Relaxed point defects in BaSc2S4 (Pnma)

Each is one defect in a periodic cell, named by the atoms that it adds and removes. Nearby atoms may have rearranged, and its site needn't be the most stable one. Unless it was free, the lattice is the bulk crystal's, which may come from another functional.

One S vacancy (Ba12S47Sc24, charge +2), loosely relaxed in r2SCAN:
83
Lattice="0 -11.5239 0 -11.9639 0 0 0 0 -13.9207" pbc="T T T"
S -4.569 -10.564 -13.637
S -4.562 -6.719 -13.639
S -4.563 -2.887 -13.639
S -0.947 -10.563 -12.892
S -0.935 -6.726 -12.832
S -0.935 -2.875 -12.832
Sc -6.894 -10.563 -12.554
Sc -11.202 -8.654 -12.457
Sc -6.884 -6.712 -12.54
Sc -6.884 -2.89 -12.539
Sc -11.202 -0.943 -12.458
Sc -11.189 -4.798 -12.415
S -9.5 -10.563 -11.854
S -9.497 -6.732 -11.846
S -9.496 -2.87 -11.846
Ba -3.119 -8.626 -11.661
Ba -3.119 -0.98 -11.661
Ba -3.108 -4.802 -11.613
S -6.278 -8.638 -10.914
S -6.259 -4.801 -10.899
S -6.278 -0.964 -10.913
S -0.278 -4.8 -9.953
S -0.255 -8.709 -9.936
S -0.256 -0.892 -9.936
Ba -9.063 -8.629 -9.33
Ba -9.081 -4.802 -9.272
Ba -9.065 -0.975 -9.329
S -3.613 -10.564 -9.095
S -3.509 -6.748 -9.004
S -3.51 -2.855 -9.004
Sc -1.225 -10.563 -8.473
Sc -5.285 -8.6 -8.461
Sc -5.211 -4.802 -8.454
Sc -5.287 -1.004 -8.461
Sc -0.906 -6.73 -8.358
Sc -0.908 -2.87 -8.357
S -7.021 -10.563 -7.993
S -6.942 -6.71 -8.003
S -6.943 -2.894 -8.003
S -10.532 -6.758 -7.249
S -10.532 -2.846 -7.249
S -1.252 -8.736 -6.668
S -1.384 -4.802 -6.674
S -1.253 -0.866 -6.667
S -5.045 -8.654 -5.943
S -5.037 -4.802 -5.926
S -5.045 -0.95 -5.943
Sc -11.001 -4.802 -5.62
Sc -6.733 -10.563 -5.467
Sc -6.736 -6.709 -5.465
Sc -6.738 -2.894 -5.465
Sc -11.037 -8.447 -5.371
Sc -11.037 -1.157 -5.371
S -8.486 -8.654 -4.927
S -8.439 -4.802 -4.876
S -8.487 -0.948 -4.926
Ba -2.88 -10.564 -4.653
Ba -2.892 -6.739 -4.686
Ba -2.893 -2.865 -4.686
S -11.602 -10.564 -4.028
S -11.694 -6.632 -3.904
S -11.694 -2.973 -3.905
S -5.7 -10.566 -3.029
S -5.703 -6.728 -3.03
S -5.703 -2.878 -3.03
Ba -8.85 -10.563 -2.284
Ba -8.858 -6.715 -2.259
Ba -8.857 -2.888 -2.259
S -2.45 -8.644 -2.097
S -2.471 -4.803 -2.096
S -2.45 -0.961 -2.098
Sc -0.758 -10.566 -1.493
Sc -5.062 -8.644 -1.404
Sc -0.799 -6.716 -1.427
Sc -5.058 -4.803 -1.4
Sc -0.8 -2.894 -1.427
Sc -5.062 -0.963 -1.403
S -11.036 -8.639 -1.059
S -11.036 -0.968 -1.06
S -11.043 -4.803 -1.015
S -7.384 -8.639 -0.301
S -7.386 -4.801 -0.297
S -7.384 -0.965 -0.301

One Ba vacancy (Ba11S48Sc24, charge -2), relaxed in r2SCAN:
83
Lattice="0 -11.5239 0 -11.9639 0 0 0 0 -13.9207" pbc="T T T"
S -4.594 -10.566 -13.601
S -4.587 -6.716 -13.612
S -4.587 -2.891 -13.612
S -0.947 -10.563 -12.923
S -0.937 -6.709 -12.872
S -0.936 -2.894 -12.873
Sc -6.92 -10.564 -12.532
Sc -6.909 -6.72 -12.538
Sc -6.909 -2.884 -12.538
Sc -11.224 -8.652 -12.439
Sc -11.206 -4.799 -12.417
Sc -11.225 -0.945 -12.44
S -9.512 -10.564 -11.835
S -9.504 -6.727 -11.841
S -9.505 -2.877 -11.842
Ba -3.093 -8.639 -11.651
Ba -3.093 -0.968 -11.65
Ba -3.102 -4.804 -11.624
S -6.284 -8.641 -10.915
S -6.279 -4.801 -10.912
S -6.283 -0.964 -10.915
S -0.289 -8.648 -9.99
S -0.289 -4.802 -9.965
S -0.289 -0.955 -9.99
Ba -9.087 -8.64 -9.253
Ba -9.086 -4.803 -9.257
Ba -9.086 -0.965 -9.254
S -3.535 -10.566 -9.103
S -3.527 -6.724 -9.062
S -3.528 -2.883 -9.061
Sc -5.221 -8.658 -8.438
Sc -5.213 -4.804 -8.432
Sc -5.222 -0.951 -8.438
Sc -0.958 -10.564 -8.314
Sc -0.925 -6.746 -8.321
Sc -0.924 -2.859 -8.321
S -6.93 -10.564 -8.003
S -6.922 -6.714 -8.018
S -6.922 -2.892 -8.018
S -10.551 -10.565 -7.283
S -10.547 -6.719 -7.262
S -10.547 -2.888 -7.263
S -1.399 -8.657 -6.69
S -1.4 -0.947 -6.691
S -1.425 -4.802 -6.629
S -5.031 -8.651 -5.946
S -4.997 -4.803 -5.908
S -5.031 -0.953 -5.946
Sc -11.062 -8.671 -5.577
Sc -11.051 -4.803 -5.57
Sc -11.062 -0.934 -5.577
Sc -6.703 -6.748 -5.487
Sc -6.704 -2.854 -5.487
Sc -6.633 -10.562 -5.448
S -8.429 -8.646 -4.904
S -8.426 -4.802 -4.892
S -8.43 -0.958 -4.904
Ba -2.865 -6.921 -4.636
Ba -2.865 -2.685 -4.635
S -11.648 -10.565 -3.959
S -11.667 -6.735 -3.949
S -11.666 -2.871 -3.949
S -5.706 -10.567 -2.994
S -5.687 -6.731 -3.008
S -5.688 -2.877 -3.008
Ba -8.867 -10.563 -2.324
Ba -8.863 -6.73 -2.323
Ba -8.864 -2.875 -2.322
S -2.454 -4.805 -2.11
S -2.461 -8.616 -1.965
S -2.461 -0.992 -1.965
Sc -0.814 -10.567 -1.603
Sc -0.762 -6.737 -1.487
Sc -0.763 -2.876 -1.488
Sc -5.052 -8.67 -1.409
Sc -5.038 -4.804 -1.4
Sc -5.053 -0.939 -1.408
S -11.019 -8.645 -1.047
S -11.009 -4.804 -1.031
S -11.02 -0.963 -1.047
S -7.397 -8.64 -0.3
S -7.391 -4.803 -0.32
S -7.398 -0.965 -0.301

One Sc vacancy (Ba12S48Sc23, charge -3), loosely relaxed in r2SCAN:
83
Lattice="0 -11.5239 0 -11.9639 0 0 0 0 -13.9207" pbc="T T T"
S -4.56 -6.727 -13.599
S -4.56 -2.876 -13.6
S -4.548 -10.564 -13.54
S -0.947 -10.562 -12.905
S -0.942 -6.735 -12.886
S -0.943 -2.865 -12.886
Sc -6.904 -10.562 -12.532
Sc -6.893 -6.743 -12.538
Sc -6.892 -2.858 -12.538
Sc -11.206 -8.653 -12.439
Sc -11.219 -4.796 -12.418
Sc -11.207 -0.942 -12.439
S -9.51 -10.563 -11.823
S -9.514 -6.725 -11.843
S -9.514 -2.875 -11.843
Ba -3.108 -8.643 -11.579
Ba -3.106 -4.801 -11.621
Ba -3.108 -0.962 -11.58
S -6.277 -8.623 -10.934
S -6.286 -4.8 -10.919
S -6.277 -0.977 -10.932
S -0.283 -8.648 -9.977
S -0.302 -4.801 -9.987
S -0.283 -0.953 -9.977
Ba -9.084 -4.799 -9.263
Ba -9.051 -8.664 -9.221
Ba -9.051 -0.941 -9.22
S -3.529 -6.714 -9.07
S -3.531 -2.889 -9.069
S -3.503 -10.563 -9.018
Sc -5.277 -8.703 -8.359
Sc -5.231 -4.803 -8.431
Sc -5.275 -0.901 -8.359
Sc -0.913 -10.564 -8.321
Sc -0.954 -6.732 -8.348
Sc -0.953 -2.87 -8.349
S -6.913 -10.562 -8.071
S -6.948 -6.709 -8.017
S -6.946 -2.894 -8.017
S -10.552 -10.563 -7.252
S -10.579 -6.704 -7.293
S -10.579 -2.899 -7.293
S -1.401 -8.634 -6.66
S -1.408 -4.8 -6.67
S -1.4 -0.968 -6.662
S -4.997 -8.518 -5.928
S -5.071 -4.802 -5.915
S -4.997 -1.08 -5.928
Sc -10.989 -8.614 -5.552
Sc -11.006 -4.801 -5.572
Sc -10.988 -0.987 -5.551
Sc -6.751 -6.791 -5.47
Sc -6.747 -2.809 -5.471
S -8.569 -8.475 -4.863
S -8.451 -4.797 -4.879
S -8.568 -1.129 -4.862
Ba -3.047 -10.569 -4.748
Ba -2.899 -6.703 -4.669
Ba -2.902 -2.891 -4.671
S -11.697 -10.563 -3.974
S -11.716 -6.69 -3.941
S -11.717 -2.914 -3.942
S -5.681 -6.723 -2.978
S -5.683 -2.882 -2.978
S -5.577 -10.564 -2.918
Ba -8.702 -10.562 -2.587
Ba -8.864 -6.707 -2.311
Ba -8.867 -2.893 -2.308
S -2.436 -8.651 -2.089
S -2.436 -0.955 -2.085
S -2.457 -4.801 -2.035
Sc -0.716 -10.568 -1.544
Sc -0.749 -6.748 -1.508
Sc -0.748 -2.861 -1.507
Sc -5.04 -8.69 -1.383
Sc -5.06 -4.802 -1.385
Sc -5.041 -0.914 -1.385
S -10.981 -8.663 -1.052
S -10.981 -0.942 -1.052
S -11.03 -4.803 -1.024
S -7.395 -8.66 -0.319
S -7.385 -4.8 -0.291
S -7.395 -0.942 -0.32

One Sc vacancy (Ba12S48Sc23, charge -2, atomic moments summing to 0.6 μB), relaxed in r2SCAN:
83
Lattice="0 -11.5239 0 -11.9639 0 0 0 0 -13.9207" pbc="T T T"
S -4.57 -6.729 -13.588
S -4.571 -2.873 -13.586
S -4.561 -10.564 -13.542
S -0.941 -10.562 -12.903
S -0.937 -6.733 -12.886
S -0.937 -2.867 -12.885
Sc -6.921 -10.56 -12.537
Sc -6.899 -6.735 -12.529
Sc -6.901 -2.864 -12.529
Sc -11.204 -8.653 -12.446
Sc -11.211 -4.798 -12.427
Sc -11.204 -0.942 -12.446
S -9.514 -10.562 -11.808
S -9.508 -6.729 -11.834
S -9.508 -2.871 -11.833
Ba -3.096 -8.65 -11.597
Ba -3.101 -4.802 -11.637
Ba -3.097 -0.953 -11.595
S -6.285 -8.658 -10.884
S -6.281 -4.799 -10.912
S -6.287 -0.938 -10.879
S -0.284 -8.642 -9.978
S -0.291 -4.8 -9.991
S -0.284 -0.959 -9.977
Ba -9.084 -4.801 -9.265
Ba -9.091 -8.651 -9.225
Ba -9.091 -0.948 -9.224
S -3.512 -6.691 -9.075
S -3.512 -2.911 -9.074
S -3.488 -10.563 -9.026
Sc -5.17 -8.594 -8.38
Sc -5.237 -4.799 -8.433
Sc -5.165 -1.005 -8.371
Sc -0.911 -10.563 -8.33
Sc -0.933 -6.722 -8.35
Sc -0.933 -2.88 -8.35
S -6.814 -10.56 -8.129
S -6.939 -6.713 -8.025
S -6.938 -2.886 -8.022
S -10.545 -10.563 -7.255
S -10.578 -6.699 -7.283
S -10.578 -2.902 -7.283
S -1.41 -8.63 -6.671
S -1.42 -4.801 -6.668
S -1.41 -0.971 -6.67
S -5.049 -8.57 -5.951
S -5.069 -4.804 -5.919
S -5.036 -1.04 -5.947
Sc -11.034 -4.8 -5.561
Sc -11.005 -8.615 -5.544
Sc -6.773 -6.774 -5.47
Sc -6.77 -2.825 -5.468
Sc -11.004 -0.985 -5.544
S -8.577 -8.459 -4.872
S -8.462 -4.801 -4.88
S -8.576 -1.145 -4.87
Ba -3.017 -10.562 -4.728
Ba -2.914 -6.721 -4.674
Ba -2.913 -2.884 -4.674
S -11.699 -10.563 -3.971
S -11.724 -6.695 -3.942
S -11.724 -2.908 -3.941
S -5.692 -6.725 -2.987
S -5.691 -2.885 -2.984
S -5.578 -10.565 -2.91
Ba -8.711 -10.563 -2.585
Ba -8.873 -6.712 -2.302
Ba -8.873 -2.89 -2.301
S -2.441 -8.648 -2.082
S -2.441 -0.957 -2.082
S -2.468 -4.803 -2.046
Sc -0.714 -10.568 -1.541
Sc -0.751 -6.745 -1.506
Sc -0.751 -2.864 -1.505
Sc -5.04 -8.686 -1.38
Sc -5.06 -4.802 -1.385
Sc -5.039 -0.918 -1.381
S -10.983 -8.662 -1.055
S -10.983 -0.944 -1.055
S -11.028 -4.803 -1.03
S -7.396 -8.659 -0.3
S -7.388 -4.801 -0.279
S -7.396 -0.944 -0.299

One interstitial S atom (Ba12S49Sc24, charge -2), relaxed in r2SCAN:
85
Lattice="0 -11.5239 0 -11.9639 0 0 0 0 -13.9207" pbc="T T T"
S -4.59 -10.534 -13.672
S -4.589 -6.755 -13.671
S -4.518 -2.883 -13.718
S -0.935 -10.552 -12.928
S -0.936 -6.732 -12.926
S -0.948 -2.881 -12.913
Sc -6.974 -10.517 -12.624
Sc -6.973 -6.766 -12.625
Sc -11.224 -8.641 -12.468
Sc -11.202 -4.779 -12.43
Sc -11.202 -0.978 -12.429
Sc -6.682 -2.879 -12.285
S -9.564 -10.546 -11.891
S -9.564 -6.738 -11.893
S -9.493 -2.88 -11.829
Ba -3.089 -4.874 -11.734
Ba -3.088 -0.89 -11.74
Ba -3.113 -8.645 -11.639
S -6.275 -8.643 -10.969
S -6.516 -5.107 -10.911
S -6.523 -0.656 -10.911
S -4.808 -2.879 -10.392
S -0.294 -8.643 -9.996
S -0.334 -4.784 -9.978
S -0.334 -0.979 -9.978
Ba -9.051 -8.647 -9.308
Ba -9.132 -4.824 -9.259
Ba -9.133 -0.936 -9.257
S -3.506 -10.581 -9.081
S -3.507 -6.71 -9.08
Sc -5.202 -4.666 -8.566
Sc -5.202 -1.096 -8.568
Sc -5.245 -8.644 -8.493
Sc -0.929 -10.562 -8.365
Sc -0.93 -6.726 -8.365
Sc -0.924 -2.883 -8.253
S -6.921 -10.559 -8.022
S -6.922 -6.73 -8.022
S -7.036 -2.882 -7.968
S -3.372 -2.883 -7.983
S -10.529 -10.533 -7.28
S -10.529 -6.756 -7.281
S -10.533 -2.882 -7.23
S -1.406 -8.644 -6.669
S -1.301 -4.895 -6.595
S -1.301 -0.869 -6.597
S -5.031 -8.644 -5.955
S -5.09 -4.841 -5.927
S -5.09 -0.924 -5.929
Sc -11.023 -8.644 -5.59
Sc -10.978 -4.821 -5.559
Sc -10.978 -0.942 -5.559
Sc -6.742 -10.56 -5.517
Sc -6.743 -6.729 -5.518
Sc -6.724 -2.882 -5.475
S -8.452 -8.645 -4.87
S -8.426 -4.807 -4.853
S -8.426 -0.956 -4.853
Ba -2.898 -2.88 -4.781
Ba -2.898 -10.562 -4.687
Ba -2.897 -6.728 -4.686
S -11.656 -10.555 -3.953
S -11.655 -6.734 -3.954
S -11.655 -2.882 -3.957
S -5.695 -10.563 -3.043
S -5.696 -6.727 -3.042
S -5.696 -2.884 -3.035
Ba -8.861 -10.586 -2.317
Ba -8.861 -6.702 -2.317
Ba -8.842 -2.879 -2.256
S -2.448 -8.646 -2.116
S -2.45 -4.811 -2.118
S -2.45 -0.955 -2.114
Sc -0.742 -10.572 -1.53
Sc -0.744 -6.725 -1.529
Sc -0.763 -2.886 -1.538
Sc -5.056 -8.644 -1.447
Sc -5.082 -4.806 -1.414
Sc -5.085 -0.962 -1.415
S -11.012 -8.645 -1.077
S -11.021 -4.798 -1.048
S -11.02 -0.969 -1.047
S -7.42 -8.643 -0.417
S -7.369 -4.774 -0.306
S -7.369 -0.989 -0.305

One interstitial Ba atom (Ba13S48Sc24, charge +2), loosely relaxed in r2SCAN:
85
Lattice="0 -11.5239 0 -11.9639 0 0 0 0 -13.9207" pbc="T T T"
S -4.749 -10.613 -13.562
S -4.562 -6.729 -13.603
S -4.741 -2.84 -13.566
S -0.911 -10.512 -12.896
S -0.976 -6.727 -12.887
S -0.92 -2.937 -12.908
Sc -6.911 -6.727 -12.522
Sc -7.033 -10.523 -12.419
Sc -11.217 -8.593 -12.387
Sc -11.221 -4.85 -12.39
Sc -7.029 -2.928 -12.42
Sc -11.193 -0.961 -12.404
S -9.555 -10.55 -11.784
S -9.502 -6.724 -11.828
S -9.555 -2.905 -11.786
Ba -3.123 -8.665 -11.599
Ba -3.121 -4.791 -11.601
Ba -3.184 -0.975 -11.077
S -6.282 -8.645 -10.881
S -6.28 -4.807 -10.883
S -6.335 -0.965 -10.844
S -0.306 -8.653 -9.986
S -0.306 -4.803 -9.987
S -0.286 -0.968 -9.96
Ba -9.082 -8.64 -9.255
Ba -9.08 -4.817 -9.256
Ba -9.094 -0.969 -9.227
S -3.531 -6.727 -9.042
S -3.545 -10.541 -8.855
S -3.545 -2.921 -8.85
Sc -5.243 -8.616 -8.412
Sc -0.929 -6.731 -8.378
Sc -5.246 -4.839 -8.412
Sc -0.877 -10.546 -8.319
Sc -0.878 -2.913 -8.32
Sc -5.33 -0.969 -8.308
S -6.949 -10.551 -7.966
S -6.945 -6.729 -7.99
S -6.951 -2.907 -7.965
S -10.523 -10.562 -7.28
S -10.529 -6.728 -7.323
S -10.525 -2.901 -7.281
S -1.364 -8.61 -6.678
S -1.364 -4.851 -6.679
S -1.348 -0.967 -6.668
S -5.066 -8.624 -5.894
S -5.068 -4.839 -5.893
S -5.081 -0.967 -5.839
Sc -10.978 -8.588 -5.627
Sc -10.979 -4.871 -5.625
Sc -10.981 -0.971 -5.607
Sc -6.767 -10.548 -5.456
Sc -6.748 -6.732 -5.475
Sc -6.769 -2.912 -5.455
S -8.426 -8.631 -4.885
S -8.425 -4.83 -4.885
S -8.434 -0.966 -4.858
Ba -2.894 -10.5 -4.825
Ba -2.896 -2.959 -4.836
Ba -2.863 -6.733 -4.655
S -11.517 -10.481 -4.044
S -11.657 -6.732 -3.954
S -11.517 -2.982 -4.041
S -5.72 -10.576 -2.971
S -5.665 -6.731 -2.987
S -5.718 -2.888 -2.975
S -1.881 -0.976 -2.897
Ba -8.863 -10.527 -2.326
Ba -8.818 -6.728 -2.316
Ba -8.859 -2.925 -2.324
S -2.439 -8.718 -2.061
S -2.439 -4.754 -2.068
Sc -0.513 -10.417 -1.744
Sc -0.527 -3.045 -1.745
Sc -0.759 -6.735 -1.496
Sc -5.084 -8.629 -1.37
Sc -5.081 -4.83 -1.372
Sc -5.634 -0.973 -1.346
S -10.956 -8.583 -1.019
S -10.961 -4.876 -1.021
S -11.042 -0.966 -1.031
S -7.404 -8.64 -0.273
S -7.401 -4.814 -0.271
Ba -2.612 -0.953 -0.288
S -7.7 -0.964 -0.18

One interstitial Sc atom (Ba12S48Sc25, charge +3), loosely relaxed in r2SCAN:
85
Lattice="0 -11.5239 0 -11.9639 0 0 0 0 -13.9207" pbc="T T T"
Sc -2.61 -0.968 -13.893
S -4.496 -10.749 -13.627
S -4.522 -6.728 -13.597
S -4.495 -2.707 -13.625
S -1.079 -10.695 -12.984
S -1.074 -2.767 -12.985
S -0.975 -6.724 -12.885
Sc -6.942 -10.582 -12.491
Sc -6.857 -6.728 -12.532
Sc -6.942 -2.871 -12.493
Sc -11.182 -0.963 -12.462
Sc -11.214 -8.589 -12.397
Sc -11.216 -4.855 -12.394
S -9.543 -10.555 -11.879
S -9.518 -6.727 -11.887
S -9.54 -2.896 -11.88
Ba -3.117 -8.679 -11.591
Ba -3.121 -4.778 -11.588
Ba -3.193 -0.972 -10.979
S -6.258 -8.674 -10.914
S -6.261 -4.777 -10.914
S -6.321 -0.966 -10.86
S -0.306 -8.681 -10.018
S -0.308 -4.775 -10.016
S -0.272 -0.965 -9.972
Ba -9.082 -8.651 -9.275
Ba -9.084 -4.806 -9.277
Ba -9.102 -0.964 -9.259
S -3.53 -6.726 -9.044
S -3.546 -10.531 -8.809
S -3.545 -2.925 -8.803
Sc -5.252 -8.614 -8.415
Sc -0.926 -6.729 -8.379
Sc -5.253 -4.839 -8.415
Sc -0.87 -10.554 -8.308
Sc -0.87 -2.899 -8.307
Sc -5.339 -0.966 -8.272
S -6.962 -10.552 -7.975
S -6.962 -6.726 -7.998
S -6.964 -2.902 -7.974
S -10.522 -10.554 -7.258
S -10.544 -6.726 -7.304
S -10.522 -2.901 -7.26
S -1.373 -8.618 -6.683
S -1.372 -4.837 -6.681
S -1.358 -0.965 -6.656
S -5.078 -8.623 -5.898
S -5.079 -4.832 -5.897
S -5.103 -0.965 -5.817
Sc -11.01 -8.601 -5.591
Sc -11.006 -4.851 -5.591
Sc -10.985 -0.966 -5.597
Sc -6.792 -10.533 -5.461
Sc -6.766 -6.729 -5.472
Sc -6.794 -2.92 -5.46
S -8.455 -8.63 -4.852
Ba -2.906 -10.525 -4.797
S -8.453 -4.826 -4.85
Ba -2.905 -2.921 -4.795
S -8.446 -0.962 -4.834
Ba -2.873 -6.733 -4.694
S -11.661 -10.552 -4.002
S -11.662 -2.903 -4
S -11.655 -6.726 -3.933
S -5.708 -10.51 -3.011
S -5.655 -6.726 -2.979
S -5.705 -2.948 -3.011
Ba -8.868 -10.533 -2.297
Ba -8.817 -6.728 -2.263
Ba -8.864 -2.917 -2.299
S -2.427 -0.96 -2.302
S -2.431 -8.664 -2.112
S -2.43 -4.795 -2.114
Sc -0.601 -10.43 -1.672
Sc -0.606 -3.028 -1.674
Sc -0.767 -6.733 -1.509
Sc -5.353 -0.967 -1.527
Sc -5.002 -8.616 -1.402
Sc -5 -4.838 -1.399
S -11.04 -0.966 -1.088
S -10.994 -8.621 -1.001
S -10.998 -4.833 -1.002
S -7.306 -8.678 -0.279
S -7.304 -4.776 -0.28
S -7.483 -0.963 -0.283

One interstitial Sc atom (Ba12S48Sc25, charge +2, atomic moments summing to 0.7 μB), loosely relaxed in r2SCAN:
85
Lattice="0 -11.5239 0 -11.9639 0 0 0 0 -13.9207" pbc="T T T"
Sc -2.613 -0.964 -13.901
S -4.499 -10.72 -13.611
S -4.529 -6.727 -13.599
S -4.496 -2.736 -13.616
S -1.074 -10.661 -12.982
S -1.075 -2.793 -12.984
S -0.983 -6.727 -12.887
Sc -6.942 -10.589 -12.501
Sc -6.863 -6.726 -12.531
Sc -6.94 -2.867 -12.504
Sc -11.224 -0.963 -12.466
Sc -11.227 -8.605 -12.413
Sc -11.229 -4.84 -12.412
S -9.541 -10.563 -11.874
S -9.522 -6.723 -11.888
S -9.538 -2.893 -11.877
Ba -3.118 -8.672 -11.604
Ba -3.118 -4.787 -11.605
Ba -3.176 -0.975 -11.002
S -6.263 -8.676 -10.91
S -6.261 -4.775 -10.907
S -6.308 -0.966 -10.857
S -0.313 -8.675 -10.011
S -0.313 -4.778 -10.01
S -0.279 -0.967 -9.958
Ba -9.089 -8.65 -9.295
Ba -9.087 -4.803 -9.294
Ba -9.103 -0.968 -9.279
S -3.534 -6.726 -9.042
S -3.546 -10.533 -8.82
S -3.545 -2.923 -8.811
Sc -5.256 -8.616 -8.421
Sc -0.93 -6.728 -8.375
Sc -5.257 -4.837 -8.418
Sc -0.873 -10.551 -8.304
Sc -0.872 -2.905 -8.301
Sc -5.342 -0.966 -8.283
S -6.967 -10.552 -7.97
S -6.965 -6.727 -7.995
S -6.968 -2.902 -7.97
S -10.522 -10.558 -7.262
S -10.546 -6.727 -7.306
S -10.521 -2.898 -7.261
S -1.379 -8.618 -6.675
S -1.376 -4.838 -6.674
S -1.363 -0.965 -6.649
S -5.072 -8.623 -5.902
S -5.073 -4.832 -5.9
S -5.098 -0.964 -5.824
Sc -11.01 -8.605 -5.592
Sc -11.008 -4.848 -5.591
Sc -10.99 -0.965 -5.59
Sc -6.76 -6.728 -5.464
Sc -6.788 -10.532 -5.448
Sc -6.788 -2.921 -5.449
S -8.456 -8.627 -4.853
S -8.455 -4.827 -4.853
Ba -2.904 -10.528 -4.775
Ba -2.904 -2.93 -4.779
S -8.447 -0.965 -4.847
Ba -2.875 -6.72 -4.681
S -11.653 -10.546 -3.999
S -11.653 -2.909 -3.998
S -11.653 -6.728 -3.939
S -5.703 -10.517 -3.013
S -5.657 -6.729 -2.981
S -5.706 -2.941 -3.014
Ba -8.853 -10.554 -2.289
Ba -8.818 -6.721 -2.258
Ba -8.856 -2.904 -2.29
S -2.393 -0.966 -2.329
S -2.433 -8.653 -2.119
S -2.431 -4.801 -2.118
Sc -0.619 -10.438 -1.657
Sc -0.622 -3.017 -1.658
Sc -0.762 -6.73 -1.5
Sc -5.297 -0.969 -1.489
Sc -5.004 -8.628 -1.391
Sc -5.001 -4.828 -1.392
S -11.033 -0.963 -1.084
S -10.984 -8.625 -1.019
S -10.988 -4.829 -1.018
S -7.315 -8.672 -0.28
S -7.312 -4.783 -0.282
S -7.468 -0.965 -0.282

S in place of one Ba atom (Ba11S49Sc24, charge -2), relaxed in r2SCAN:
84
Lattice="0 -11.5239 0 -11.9639 0 0 0 0 -13.9207" pbc="T T T"
S -4.619 -10.568 -13.589
S -4.629 -6.67 -13.567
S -4.628 -2.939 -13.568
S -0.971 -10.565 -13.001
S -0.903 -6.678 -12.833
S -0.906 -2.928 -12.835
Sc -6.935 -10.566 -12.558
Sc -11.249 -8.679 -12.492
Sc -6.964 -6.703 -12.539
Sc -6.963 -2.904 -12.538
Sc -11.253 -0.924 -12.495
Sc -11.186 -4.8 -12.403
S -9.524 -10.569 -11.877
S -9.506 -6.744 -11.853
S -9.505 -2.861 -11.856
Ba -3.068 -8.643 -11.689
Ba -3.067 -0.968 -11.688
Ba -3.088 -4.802 -11.597
S -6.303 -8.636 -10.953
S -6.303 -0.97 -10.952
S -6.303 -4.804 -10.924
S -0.288 -8.645 -10.011
S -0.266 -4.805 -9.956
S -0.288 -0.96 -10.01
Ba -9.104 -8.637 -9.298
Ba -9.089 -4.799 -9.266
Ba -9.103 -0.976 -9.297
S -3.542 -10.569 -9.137
S -3.532 -6.723 -9.084
S -3.532 -2.885 -9.081
Sc -5.227 -8.64 -8.502
Sc -5.23 -0.97 -8.5
Sc -0.953 -10.566 -8.354
Sc -5.214 -4.804 -8.425
Sc -0.93 -6.729 -8.321
Sc -0.93 -2.883 -8.324
S -6.941 -10.566 -8.066
S -6.936 -6.706 -8.04
S -6.937 -2.903 -8.039
S -10.534 -10.568 -7.309
S -10.538 -6.718 -7.268
S -10.539 -2.89 -7.267
S -1.387 -8.653 -6.733
S -1.386 -0.956 -6.735
S -1.444 -4.805 -6.614
S -5.073 -8.632 -6.022
S -5.074 -0.979 -6.02
S -4.977 -4.807 -5.905
Sc -6.639 -10.568 -5.572
Sc -11.065 -8.663 -5.624
Sc -11.08 -4.805 -5.572
Sc -11.066 -0.946 -5.623
Sc -6.696 -6.727 -5.512
Sc -6.696 -2.887 -5.512
S -8.387 -8.68 -4.874
S -8.431 -4.804 -4.906
S -8.385 -0.93 -4.874
Ba -2.86 -2.532 -4.558
Ba -2.857 -7.087 -4.549
S -11.692 -10.566 -4.018
S -11.656 -6.749 -3.96
S -11.658 -2.862 -3.961
S -3.025 -10.564 -3.932
S -4.986 -10.567 -3.144
S -5.68 -6.749 -3.004
S -5.682 -2.862 -3.004
Ba -9.001 -10.566 -2.331
Ba -8.857 -6.738 -2.345
Ba -8.86 -2.866 -2.345
S -2.444 -4.801 -2.112
Sc -1.145 -10.567 -1.837
S -2.48 -8.389 -1.601
S -2.482 -1.219 -1.614
Sc -0.703 -6.669 -1.441
Sc -5.029 -4.805 -1.42
Sc -0.703 -2.94 -1.441
Sc -5.006 -8.572 -1.314
Sc -5.006 -1.039 -1.314
S -11.069 -8.649 -1.097
S -11.07 -0.956 -1.098
S -10.934 -4.803 -1.008
S -7.389 -8.672 -0.376
S -7.39 -0.937 -0.374
S -7.401 -4.803 -0.347
